Relaxed structures: In0.8125Al0.1875As/AlSb on AlAs0.375Sb0.625(001)

Each layer is strained to the substrate's lattice, and an alloy is one quasirandom cell.

Bulk In0.8125Al0.1875As, strained in its (001) plane (In0.8125Al0.1875As), relaxed in r2SCAN+rVV10:
{"group": "C2", "cell": {"a": 11.954, "b": 11.954, "c": 12.063, "beta": 90.0}, "sites": [["Al", "2a", 0, 0.7457, 0], ["Al", "4c", 0, 0.5021, 0.7524], ["As", "4c", 0.113, 0.6249, 0.8751], ["As", "4c", 0.119, 0.619, 0.3673], ["As", "4c", 0.1192, 0.381, 0.1324], ["As", "4c", 0.1196, 0.3819, 0.6348], ["As", "4c", 0.1199, 0.8682, 0.1152], ["As", "4c", 0.1253, 0.1255, 0.8773], ["As", "4c", 0.1256, 0.8744, 0.6228], ["As", "4c", 0.126, 0.1251, 0.3749], ["In", "2a", 0, 0.2547, 0], ["In", "2b", 0, 0.2548, 0.5], ["In", "2b", 0, 0.7455, 0.5], ["In", "4c", 0.0005, 0.9975, 0.2476], ["In", "4c", 0.2455, 0.5002, 0.5004], ["In", "4c", 0.2457, 0.4999, 0.9997], ["In", "4c", 0.2478, 0.7496, 0.7523], ["In", "4c", 0.248, 0.7503, 0.2477]]}

A superlattice of the two layers (29 Al, 24 As, 19 In and 24 Sb atoms), relaxed in r2SCAN:
96
Lattice="8.4527 0 0 0 8.4527 0 0 0 37.1252" pbc="T T T"
In 8.424 4.251 0.725
In 4.251 8.428 0.724
Al 4.25 4.253 0.751
In 8.42 8.427 0.786
As 2.206 4.233 2.13
As 6.242 4.334 2.233
As 2.135 8.451 2.259
As 6.307 8.346 2.362
In 6.301 2.149 3.743
In 2.156 2.155 3.739
In 2.15 6.302 3.75
Al 6.301 6.302 3.755
As 8.354 6.322 5.143
As 0.003 2.119 5.227
As 4.227 2.215 5.348
As 4.326 6.232 5.262
Al 4.243 4.242 6.744
In 8.439 4.243 6.746
In 4.241 8.431 6.744
In 8.436 8.427 6.743
As 2.219 4.238 8.167
As 6.235 4.225 8.191
As 6.328 0 8.313
As 2.123 8.446 8.287
In 2.159 2.156 9.8
In 6.301 2.155 9.805
In 2.157 6.301 9.794
In 6.297 6.298 9.799
As 8.447 2.133 11.305
As 0.001 6.317 11.278
As 4.24 2.219 11.44
As 4.227 6.235 11.414
In 8.429 8.435 12.82
Al 4.244 4.244 12.87
In 8.433 4.241 12.863
In 4.244 8.439 12.862
As 2.212 4.228 14.27
As 2.099 0.003 14.35
As 6.238 4.327 14.357
As 6.348 8.353 14.435
In 6.323 2.133 15.844
Al 6.322 6.321 15.844
In 2.13 2.137 15.856
In 2.128 6.319 15.856
As 4.331 6.34 17.337
As 8.347 6.318 17.302
As 4.232 2.113 17.434
As 8.448 2.131 17.397
Al 4.25 4.248 18.712
Al 8.428 4.246 18.702
Al 4.249 8.432 18.708
Al 8.428 8.431 18.665
Sb 2.101 8.428 20.249
Sb 2.11 4.25 20.263
Sb 6.342 4.228 20.315
Sb 6.351 8.45 20.3
Al 2.11 2.11 21.823
Al 6.343 2.109 21.881
Al 2.109 6.343 21.869
Al 6.343 6.343 21.886
Sb 0.015 2.113 23.446
Sb 4.211 2.111 23.441
Sb 0.005 6.341 23.464
Sb 4.222 6.342 23.458
Al 0.005 0.005 25.04
Al 4.222 0.004 25.038
Al 0.005 4.222 25.039
Al 4.222 4.222 25.037
Sb 2.113 0 26.628
Sb 6.34 0.002 26.621
Sb 2.112 4.227 26.63
Sb 6.341 4.225 26.623
Al 2.11 2.112 28.212
Al 6.343 2.112 28.21
Al 2.11 6.342 28.215
Al 6.343 6.342 28.212
Sb 0.001 2.104 29.803
Sb 4.226 2.114 29.788
Sb 0.002 6.35 29.811
Sb 4.225 6.34 29.796
Al 0.005 0.005 31.416
Al 4.222 0.005 31.375
Al 0.005 4.222 31.378
Al 4.222 4.222 31.376
Sb 2.135 0.016 32.996
Sb 6.318 0.006 32.977
Sb 2.114 4.212 32.97
Sb 6.339 4.222 32.951
Al 2.136 6.33 34.549
Al 6.319 6.329 34.54
Al 2.136 2.125 34.604
Al 6.319 2.125 34.559
Sb 8.432 2.095 36.12
Sb 4.231 6.245 36.147
Sb 8.45 6.358 36.068
Sb 4.252 2.207 36.199
